Relaxed structures: Fr2AlSb2

One point defect at a time was put into Fr2AlSb2: Al vacancy; Al-on-Sb antisite; Fr vacancy. The perfect cell has 30 atoms. Its lattice was held, and the atoms relaxed.

Fr2AlSb2 (C2/c), relaxed in r2SCAN:
{"group": "C2/c", "cell": {"a": 10.875, "b": 15.863, "c": 7.129, "beta": 130.96}, "sites": [["Al", "4e", 0, 0, 0.25], ["Fr", "8f", 0.1695, 0.3522, 0.6695], ["Sb", "8f", 0.1707, 0.0933, 0.6708]]}

A neutral Al vacancy in Fr2AlSb2 (C2/c), 30-atom cell, relaxed in r2SCAN:
{"group": "C2", "cell": {"a": 10.875, "b": 15.863, "c": 16.454, "beta": 101.02}, "sites": [["Al", "2a", 0, 0.7598, 0], ["Al", "4c", 0.1585, 0.7585, 0.8309], ["Al", "4c", 0.1709, 0.2457, 0.3094], ["Fr", "4c", 0.0289, 0.1072, 0.1314], ["Fr", "4c", 0.0294, 0.8981, 0.6441], ["Fr", "4c", 0.1375, 0.3973, 0.7025], ["Fr", "4c", 0.1394, 0.614, 0.1876], ["Fr", "4c", 0.1922, 0.5818, 0.467], ["Fr", "4c", 0.1971, 0.4047, 0.9748], ["Sb", "4c", 0.0011, 0.1596, 0.371], ["Sb", "4c", 0.0371, 0.8525, 0.1422], ["Sb", "4c", 0.1187, 0.6639, 0.6843], ["Sb", "4c", 0.1222, 0.2896, 0.4757], ["Sb", "4c", 0.1437, 0.3576, 0.1932], ["Sb", "4c", 0.1946, 0.6646, 0.9701]]}

A neutral Al vacancy in Fr2AlSb2 (C2/c), 30-atom cell, relaxed in PBEsol (doubtful: it relaxed to a cell whose proportions differ from the given one's by over 8%):
{"group": "C2", "cell": {"a": 10.661, "b": 15.545, "c": 16.184, "beta": 101.56}, "sites": [["Al", "2a", 0, 0.7593, 0], ["Al", "4c", 0.1614, 0.7584, 0.8296], ["Al", "4c", 0.1655, 0.2499, 0.3133], ["Fr", "4c", 0.0292, 0.1089, 0.1338], ["Fr", "4c", 0.0305, 0.8977, 0.6445], ["Fr", "4c", 0.1359, 0.6165, 0.1879], ["Fr", "4c", 0.1372, 0.3977, 0.7009], ["Fr", "4c", 0.19, 0.5761, 0.4665], ["Fr", "4c", 0.1992, 0.4034, 0.9757], ["Sb", "4c", 0.0045, 0.158, 0.6239], ["Sb", "4c", 0.038, 0.8543, 0.144], ["Sb", "4c", 0.1227, 0.662, 0.6807], ["Sb", "4c", 0.1295, 0.288, 0.4831], ["Sb", "4c", 0.1405, 0.3626, 0.1937], ["Sb", "4c", 0.1976, 0.6618, 0.9704]]}

A neutral Al-on-Sb antisite in Fr2AlSb2 (C2/c), 30-atom cell, relaxed in r2SCAN:
30
Lattice="4.106 7.9313 3.5646 4.106 -7.9313 3.5646 8.212 0 -14.2585" pbc="T T T"
Al 8.01 -0.196 -12.955
Fr 10.995 -2.489 -10.782
Al 9.082 0.785 -10.709
Sb 7.137 -1.262 -10.644
Al 8.104 -0.126 -8.396
Fr 13.64 -2.532 -7.254
Sb 14.888 1.497 -7.225
Fr 9.507 -5.569 -7.08
Sb 6.888 1.702 -7.053
Fr 10.932 2.456 -7.079
Sb 9.749 -1.485 -6.975
Al 8.361 0.199 -5.27
Sb 6.927 -1.365 -3.582
Fr 6.849 -5.493 -3.505
Fr 11.09 -2.115 -3.458
Sb 9.728 1.656 -3.483
Fr 5.515 2.402 -3.529
Fr 9.491 5.635 -3.399
Al 8.295 0.117 -1.774
Sb 5.497 -6.432 -0.055
Fr 5.573 -2.331 -0.077
Sb 1.383 -1.611 -0.136
Fr 2.709 2.273 -0.091
Fr 6.83 5.589 -0.053
Sb 9.651 -1.419 -0.006
Sb 6.78 1.485 0.001
Al 8.187 -0.019 1.773
Fr 5.469 2.23 3.477
Sb 6.785 -1.537 3.551
Al 8.201 0.023 5.264

A neutral Al-on-Sb antisite in Fr2AlSb2 (C2/c), 30-atom cell, relaxed in PBEsol (doubtful: it relaxed to a cell whose proportions differ from the given one's by over 8%):
30
Lattice="4.0077 7.7726 3.5148 4.0077 -7.7726 3.5148 8.0153 0 -14.0592" pbc="T T T"
Al 7.8 -0.204 -12.768
Fr 10.702 -2.423 -10.619
Al 8.909 0.791 -10.56
Al 7.884 -0.131 -8.286
Fr 13.327 -2.49 -7.147
Sb 14.503 1.514 -7.129
Fr 9.308 -5.475 -6.989
Sb 6.695 1.725 -6.956
Fr 10.651 2.405 -6.983
Sb 10.92 6.482 -6.98
Sb 9.545 -1.484 -6.88
Al 8.162 0.203 -5.205
Fr 6.677 -5.394 -3.464
Sb 6.736 -1.372 -3.539
Fr 5.399 2.342 -3.479
Fr 10.818 -2.058 -3.417
Sb 9.524 1.665 -3.435
Fr 9.277 5.529 -3.358
Al 8.098 0.116 -1.748
Sb 5.408 -6.264 -0.059
Fr 5.455 -2.27 -0.068
Sb 1.391 -1.613 -0.136
Fr 2.624 2.22 -0.083
Fr 6.661 5.487 -0.053
Sb 9.455 -1.427 -0.005
Sb 6.583 1.49 0.005
Al 7.991 -0.023 1.752
Fr 5.341 2.169 3.433
Sb 6.601 -1.543 3.517
Al 8.016 0.033 5.196
